Relaxed structures from a DFT study of the Σ27 (115)[1-10] symmetric tilt grain boundary in bcc W

They can include metastable forms and reference structures, such as a clean host or a free molecule. Learned potentials proposed many of the starting structures, and made any amorphous part.

One form of the boundary (W82), relaxed in r2SCAN:
82
Lattice="4.4816 0 0 2.2408 11.6436 0 0 0 25.7124" pbc="T T T"
W 4.482 6.025 0.032
W 2.241 1.276 0.315
W 2.241 8.197 0.656
W 4.482 3.423 0.922
W 4.482 10.358 1.247
W 2.241 5.595 1.536
W 4.482 0.836 1.876
W 4.482 7.777 2.153
W 2.241 2.996 2.438
W 2.241 9.931 2.792
W 4.482 5.189 3.005
W 2.241 0.401 3.413
W 2.241 7.339 3.692
W 4.482 2.545 3.966
W 4.482 9.5 4.319
W 2.241 4.777 4.496
W 2.241 11.615 5.035
W 4.482 6.904 5.173
W 2.241 2.055 5.478
W 2.241 9.071 5.795
W 4.482 4.344 5.872
W 4.482 11.244 6.688
W 2.241 3.907 7.213
W 4.482 8.605 7.19
W 4.482 1.759 7.275
W 2.241 6.528 7.5
W 4.482 4.319 8.56
W 2.241 9.101 8.618
W 2.241 2.006 8.889
W 4.482 6.906 9.235
W 4.482 0.011 9.437
W 2.241 4.775 9.944
W 4.482 9.544 10.073
W 4.482 2.543 10.472
W 2.241 7.374 10.733
W 2.241 0.412 11.02
W 4.482 5.204 11.417
W 2.241 9.957 11.645
W 2.241 3.006 11.972
W 4.482 7.796 12.252
W 4.482 0.855 12.579
W 2.241 5.619 12.888
W 4.482 10.368 13.171
W 4.482 3.447 13.512
W 2.241 8.22 13.778
W 2.241 1.286 14.103
W 4.482 6.049 14.392
W 2.241 10.808 14.733
W 2.241 3.866 15.009
W 4.482 8.648 15.295
W 4.482 1.712 15.648
W 2.241 6.454 15.861
W 4.482 11.243 16.269
W 4.482 4.305 16.548
W 2.241 9.098 16.822
W 2.241 2.144 17.175
W 4.482 6.866 17.352
W 4.482 0.029 17.891
W 2.241 4.74 18.03
W 4.482 9.588 18.334
W 4.482 2.572 18.651
W 2.241 7.299 18.728
W 2.241 0.4 19.545
W 2.241 3.039 20.046
W 4.482 7.737 20.069
W 2.241 9.884 20.132
W 4.482 5.115 20.357
W 2.241 7.324 21.416
W 4.482 2.543 21.474
W 4.482 9.638 21.745
W 2.241 4.737 22.091
W 2.241 11.633 22.293
W 4.482 6.868 22.801
W 2.241 2.1 22.929
W 2.241 9.1 23.328
W 4.482 4.269 23.589
W 4.482 11.232 23.876
W 2.241 6.439 24.273
W 4.482 1.687 24.502
W 4.482 8.637 24.828
W 2.241 3.847 25.108
W 2.241 10.788 25.436

One form of the boundary (W82), relaxed in r2SCAN:
82
Lattice="4.4816 0 0 2.2408 11.6436 0 0 0 25.7128" pbc="T T T"
W 3.361 0.234 0.028
W 3.361 7.121 0.309
W 1.12 2.409 0.646
W 5.602 9.278 0.913
W 3.361 4.561 1.244
W 3.361 11.448 1.532
W 5.602 6.69 1.839
W 3.361 1.988 2.154
W 3.361 8.84 2.446
W 1.12 4.15 2.772
W 5.602 11.044 2.998
W 3.361 6.244 3.391
W 1.12 1.564 3.693
W 5.602 8.38 3.95
W 3.361 3.731 4.349
W 3.361 10.624 4.488
W 5.602 5.838 4.981
W 3.361 1.1 5.155
W 3.361 7.819 5.526
W 1.12 3.298 5.779
W 5.602 10.174 5.848
W 3.361 2.776 7.189
W 5.602 7.585 7.154
W 3.361 9.729 7.167
W 1.12 0.703 7.491
W 3.361 5.413 7.721
W 5.602 10.134 8.538
W 1.12 3.236 8.61
W 3.361 7.879 8.925
W 3.361 1.061 9.228
W 1.12 5.788 9.382
W 3.361 10.574 9.934
W 3.361 3.67 10.096
W 5.602 8.354 10.455
W 1.12 1.51 10.734
W 3.361 6.214 10.999
W 5.602 10.993 11.413
W 1.12 4.097 11.624
W 3.361 8.804 11.975
W 3.361 1.942 12.258
W 5.602 6.645 12.541
W 3.361 11.409 12.884
W 3.361 4.522 13.165
W 5.602 9.234 13.503
W 1.12 2.365 13.77
W 3.361 7.083 14.1
W 3.361 0.196 14.389
W 1.12 4.954 14.695
W 3.361 9.655 15.01
W 3.361 2.804 15.303
W 5.602 7.493 15.629
W 1.12 0.6 15.855
W 3.361 5.4 16.247
W 5.602 10.08 16.55
W 1.12 3.264 16.807
W 3.361 7.913 17.205
W 3.361 1.02 17.345
W 1.12 5.805 17.837
W 3.361 10.544 18.011
W 3.361 3.825 18.382
W 5.602 8.346 18.635
W 1.12 1.47 18.704
W 3.361 1.914 20.023
W 1.12 4.058 20.01
W 3.361 8.868 20.046
W 5.602 10.941 20.347
W 3.361 6.23 20.578
W 1.12 1.51 21.394
W 5.602 8.408 21.467
W 3.361 3.764 21.781
W 3.361 10.583 22.084
W 5.602 5.855 22.238
W 3.361 1.07 22.791
W 3.361 7.974 22.952
W 1.12 3.289 23.311
W 5.602 10.134 23.591
W 3.361 5.429 23.856
W 1.12 0.65 24.269
W 5.602 7.546 24.48
W 3.361 2.839 24.832
W 3.361 9.702 25.114
W 1.12 4.999 25.398

One form of the boundary (W164), relaxed in r2SCAN:
164
Lattice="8.9633 0 0 2.2408 11.6436 0 0 0 25.6418" pbc="T T T"
W 6.726 2.144 0.142
W 2.239 2.157 0.115
W 2.24 9.04 0.412
W 6.726 9.042 0.421
W 4.485 4.292 0.74
W 8.963 4.313 0.769
W 4.482 11.215 1.005
W 8.965 11.194 1.056
W 2.235 6.455 1.32
W 6.731 6.455 1.33
W 4.484 1.732 1.628
W 8.964 1.737 1.632
W 4.482 8.624 1.866
W 8.964 8.596 1.949
W 2.237 3.875 2.276
W 6.728 3.868 2.289
W 2.223 10.764 2.557
W 6.742 10.764 2.559
W 4.483 5.992 2.814
W 8.963 6.067 2.941
W 2.242 1.325 3.131
W 6.723 1.294 3.142
W 2.241 8.197 3.423
W 6.721 8.201 3.432
W 4.487 3.438 3.844
W 8.96 3.457 3.847
W 4.48 10.353 3.981
W 8.968 10.08 4.256
W 2.256 5.571 4.379
W 6.707 5.566 4.387
W 4.498 0.891 4.554
W 8.947 0.899 4.551
W 4.479 7.763 4.711
W 2.233 3.113 5.544
W 6.737 3.087 5.592
W 2.238 0.439 5.933
W 6.724 0.395 5.94
W 4.482 5.26 5.939
W 8.963 5.278 5.932
W 7.672 7.722 5.934
W 10.27 7.72 5.935
W 2.412 10.035 5.917
W 6.558 10.037 5.918
W 4.472 7.787 7.134
W 4.492 0.936 7.298
W 8.951 0.945 7.298
W 2.256 5.555 7.439
W 6.706 5.565 7.438
W 8.966 10.07 7.587
W 4.479 10.37 7.874
W 4.485 3.472 8.029
W 8.959 3.491 8.011
W 2.245 8.221 8.434
W 6.711 8.224 8.424
W 6.722 1.335 8.678
W 2.24 1.365 8.686
W 8.963 6.084 8.887
W 4.48 6.01 9.026
W 2.22 10.798 9.281
W 6.741 10.798 9.28
W 6.727 3.896 9.548
W 2.234 3.901 9.56
W 8.961 8.617 9.893
W 4.481 8.648 9.976
W 4.483 1.766 10.218
W 8.961 1.775 10.21
W 2.232 6.477 10.515
W 6.73 6.478 10.505
W 4.479 11.239 10.839
W 8.964 11.217 10.784
W 4.483 4.32 11.109
W 8.96 4.34 11.076
W 2.238 9.063 11.437
W 6.724 9.063 11.429
W 2.238 2.181 11.72
W 6.724 2.168 11.693
W 8.966 6.915 12.033
W 4.477 6.911 12.054
W 4.481 0.014 12.33
W 8.962 0.015 12.329
W 2.237 4.752 12.627
W 6.725 4.758 12.607
W 8.965 9.486 12.936
W 4.478 9.499 12.963
W 4.478 2.602 13.242
W 8.964 2.603 13.233
W 2.242 7.33 13.59
W 6.719 7.352 13.56
W 6.722 0.429 13.826
W 2.239 0.45 13.877
W 8.969 5.189 14.141
W 4.473 5.188 14.151
W 6.72 9.912 14.449
W 2.24 9.906 14.453
W 6.722 3.02 14.687
W 2.24 3.047 14.77
W 4.476 7.776 15.11
W 8.967 7.769 15.097
W 4.462 0.879 15.379
W 8.981 0.879 15.378
W 6.721 5.652 15.635
W 2.241 5.576 15.762
W 8.962 10.319 15.952
W 4.481 10.35 15.963
W 8.963 3.447 16.244
W 4.483 3.442 16.252
W 2.244 8.186 16.668
W 6.717 8.206 16.665
W 6.724 1.29 16.802
W 2.236 1.564 17.077
W 4.497 6.078 17.208
W 8.948 6.072 17.2
W 2.257 10.744 17.372
W 6.706 10.752 17.375
W 6.725 3.881 17.532
W 8.971 8.531 18.364
W 4.467 8.556 18.413
W 4.646 1.607 18.739
W 8.792 1.608 18.738
W 0.934 3.924 18.756
W 3.532 3.921 18.755
W 2.241 6.366 18.753
W 6.722 6.383 18.76
W 4.48 11.248 18.761
W 8.966 11.205 18.754
W 6.732 3.857 19.955
W 2.253 10.699 20.119
W 6.712 10.708 20.119
W 4.498 6.078 20.259
W 8.948 6.089 20.26
W 2.238 1.573 20.408
W 6.725 1.274 20.694
W 2.245 8.153 20.832
W 6.719 8.172 20.85
W 4.493 3.42 21.245
W 8.959 3.423 21.255
W 4.482 10.309 21.499
W 8.965 10.279 21.507
W 2.241 5.56 21.708
W 6.724 5.634 21.847
W 4.463 0.845 22.101
W 8.984 0.846 22.102
W 4.477 7.747 22.368
W 8.97 7.743 22.381
W 2.243 3.027 22.713
W 6.723 2.996 22.797
W 2.243 9.868 23.03
W 6.721 9.878 23.039
W 4.474 5.165 23.326
W 8.972 5.167 23.335
W 2.241 0.427 23.605
W 6.725 0.404 23.66
W 2.244 7.304 23.896
W 6.721 7.324 23.93
W 4.481 2.58 24.25
W 8.966 2.58 24.257
W 4.48 9.475 24.514
W 8.966 9.463 24.541
W 2.238 4.728 24.853
W 6.727 4.733 24.875
W 2.242 11.629 25.15
W 6.723 11.629 25.15
W 4.48 6.885 25.428
W 8.967 6.892 25.448

One form of the boundary (W82), relaxed in r2SCAN:
82
Lattice="4.4816 0 0 2.2408 11.6436 0 0 0 25.7932" pbc="T T T"
W 2.241 4.655 0.32
W 2.241 11.556 0.624
W 4.482 6.82 0.896
W 2.241 2.073 1.249
W 2.241 8.964 1.522
W 4.482 4.227 1.838
W 4.482 11.122 2.149
W 2.241 6.384 2.431
W 4.482 1.663 2.734
W 4.482 8.549 3.007
W 2.241 3.79 3.404
W 2.241 10.689 3.673
W 4.482 5.903 3.928
W 2.241 1.243 4.271
W 2.241 8.096 4.555
W 4.482 3.378 4.933
W 4.482 10.219 5.234
W 2.241 5.481 5.533
W 4.482 0.809 5.667
W 4.482 7.594 5.855
W 2.241 0.476 7.05
W 4.482 5.246 7.034
W 2.241 9.933 7.02
W 2.241 3.152 7.528
W 4.482 7.91 8.266
W 4.482 0.947 8.429
W 2.241 5.681 8.565
W 4.482 10.429 8.981
W 4.482 3.521 9.173
W 2.241 8.293 9.568
W 2.241 1.403 9.871
W 4.482 6.098 10.153
W 2.241 10.871 10.486
W 2.241 3.975 10.718
W 4.482 8.72 11.13
W 4.482 1.832 11.387
W 2.241 6.56 11.684
W 4.482 11.311 12.009
W 4.482 4.4 12.264
W 2.241 9.139 12.602
W 2.241 2.251 12.89
W 4.482 6.988 13.216
W 4.482 0.088 13.52
W 2.241 4.823 13.793
W 4.482 9.57 14.145
W 4.482 2.68 14.419
W 2.241 7.416 14.734
W 2.241 0.522 15.046
W 4.482 5.259 15.328
W 2.241 9.981 15.631
W 2.241 3.095 15.904
W 4.482 7.854 16.301
W 4.482 0.955 16.57
W 2.241 5.74 16.825
W 4.482 10.4 17.167
W 4.482 3.548 17.451
W 2.241 8.266 17.829
W 2.241 1.425 18.131
W 4.482 6.162 18.429
W 2.241 10.835 18.564
W 2.241 4.05 18.751
W 4.482 1.711 19.917
W 2.241 6.397 19.931
W 4.482 11.168 19.947
W 4.482 8.491 20.424
W 2.241 3.734 21.163
W 2.241 10.697 21.326
W 4.482 5.963 21.462
W 2.241 1.214 21.877
W 2.241 8.123 22.069
W 4.482 3.351 22.465
W 4.482 10.24 22.768
W 2.241 5.545 23.049
W 4.482 0.773 23.382
W 4.482 7.668 23.615
W 2.241 2.924 24.026
W 2.241 9.812 24.284
W 4.482 5.083 24.58
W 2.241 0.333 24.905
W 2.241 7.243 25.161
W 4.482 2.504 25.498
W 4.482 9.392 25.786

The cleaved cell (W82), relaxed in r2SCAN:
82
Lattice="4.4816 0 0 2.2408 11.6436 0 0 0 38.7128" pbc="T T F"
W 3.363 9.555 7.041
W 3.363 2.789 7.325
W 5.604 7.793 7.548
W 1.122 0.53 7.851
W 3.363 5.261 8.151
W 5.604 10.146 8.362
W 1.122 3.196 8.621
W 3.363 7.937 8.962
W 3.363 1.086 9.236
W 1.122 5.784 9.53
W 3.363 10.566 9.894
W 3.363 3.671 10.207
W 5.604 8.412 10.516
W 1.122 1.515 10.808
W 3.363 6.237 11.136
W 5.604 10.98 11.416
W 1.122 4.09 11.697
W 3.363 8.811 12.015
W 3.363 1.926 12.322
W 5.604 6.662 12.62
W 3.363 11.402 12.916
W 3.363 4.525 13.25
W 5.604 9.245 13.561
W 1.122 2.364 13.842
W 3.363 7.101 14.173
W 3.363 0.193 14.424
W 1.122 4.959 14.76
W 3.363 9.666 15.058
W 3.363 2.804 15.367
W 5.604 7.504 15.687
W 1.122 0.597 15.902
W 3.363 5.406 16.319
W 5.604 10.079 16.602
W 1.122 3.264 16.87
W 3.363 7.92 17.272
W 3.363 1.02 17.394
W 1.122 5.81 17.896
W 3.363 10.548 18.062
W 3.363 3.823 18.443
W 5.604 8.351 18.696
W 1.122 1.463 18.757
W 3.363 1.91 20.074
W 1.122 4.059 20.066
W 3.363 8.883 20.101
W 5.604 10.942 20.397
W 3.363 6.236 20.628
W 1.122 1.515 21.448
W 5.604 8.418 21.521
W 3.363 3.767 21.832
W 3.363 10.588 22.143
W 5.604 5.861 22.285
W 3.363 1.073 22.848
W 3.363 7.98 23.005
W 1.122 3.293 23.357
W 5.604 10.139 23.65
W 3.363 5.431 23.906
W 1.122 0.649 24.325
W 5.604 7.554 24.53
W 3.363 2.844 24.876
W 3.363 9.707 25.162
W 1.122 5.004 25.444
W 3.363 0.228 25.806
W 3.363 7.132 26.069
W 1.122 2.405 26.394
W 5.604 9.28 26.684
W 3.363 4.571 27.003
W 3.363 11.451 27.311
W 5.604 6.711 27.571
W 3.363 1.994 27.905
W 3.363 8.879 28.196
W 1.122 4.148 28.499
W 5.604 11.036 28.819
W 3.363 6.257 29.171
W 1.122 1.557 29.478
W 5.604 8.409 29.745
W 3.363 3.668 30.086
W 3.363 10.614 30.355
W 1.122 5.73 30.558
W 3.363 1.001 30.861
W 3.363 8.258 31.161
W 1.122 3.268 31.385
W 5.604 10.02 31.672

The cleaved cell (W82), relaxed in r2SCAN:
82
Lattice="4.4816 0 0 2.2408 11.6436 0 0 0 38.7128" pbc="T T F"
W 5.604 11.624 6.904
W 3.363 9.953 7.353
W 3.363 2.657 7.747
W 5.604 7.553 8.06
W 1.122 0.639 8.227
W 3.363 5.218 8.607
W 5.604 10.046 8.837
W 1.122 3.207 9.089
W 3.363 7.92 9.37
W 3.363 1.063 9.742
W 1.122 5.787 9.97
W 3.363 10.53 10.362
W 3.363 3.655 10.657
W 5.604 8.364 11.003
W 1.122 1.484 11.263
W 3.363 6.22 11.572
W 5.604 10.938 11.873
W 1.122 4.063 12.165
W 3.363 8.783 12.469
W 3.363 1.895 12.789
W 5.604 6.638 13.069
W 3.363 11.371 13.374
W 3.363 4.496 13.71
W 5.604 9.219 14.024
W 1.122 2.331 14.298
W 3.363 7.07 14.627
W 3.363 0.168 14.889
W 1.122 4.926 15.22
W 3.363 9.635 15.514
W 3.363 2.774 15.825
W 5.604 7.473 16.147
W 1.122 0.569 16.364
W 3.363 5.376 16.777
W 5.604 10.049 17.063
W 1.122 3.234 17.328
W 3.363 7.892 17.729
W 3.363 0.987 17.859
W 1.122 5.783 18.35
W 3.363 10.516 18.519
W 3.363 3.794 18.896
W 1.122 1.432 19.219
W 5.604 8.32 19.157
W 3.363 1.889 20.534
W 1.122 4.031 20.521
W 3.363 8.855 20.557
W 5.604 10.922 20.859
W 3.363 6.215 21.076
W 1.122 1.496 21.902
W 5.604 8.397 21.976
W 3.363 3.746 22.291
W 3.363 10.569 22.592
W 5.604 5.841 22.739
W 3.363 1.054 23.311
W 3.363 7.962 23.456
W 1.122 3.28 23.818
W 5.604 10.121 24.112
W 3.363 5.419 24.351
W 1.122 0.636 24.776
W 5.604 7.544 24.98
W 3.363 2.828 25.332
W 3.363 9.695 25.622
W 1.122 4.989 25.891
W 3.363 0.214 26.279
W 3.363 7.126 26.513
W 1.122 2.385 26.848
W 5.604 9.284 27.154
W 3.363 4.558 27.427
W 3.363 11.437 27.757
W 5.604 6.726 28.034
W 3.363 1.98 28.357
W 3.363 8.872 28.653
W 1.122 4.14 28.95
W 5.604 10.986 29.347
W 3.363 6.292 29.607
W 1.122 1.503 29.904
W 5.604 8.393 30.23
W 3.363 3.722 30.491
W 3.363 10.458 30.726
W 1.122 5.749 31.008
W 3.363 1.369 31.317
W 3.363 7.981 31.532
W 1.122 3.144 31.809
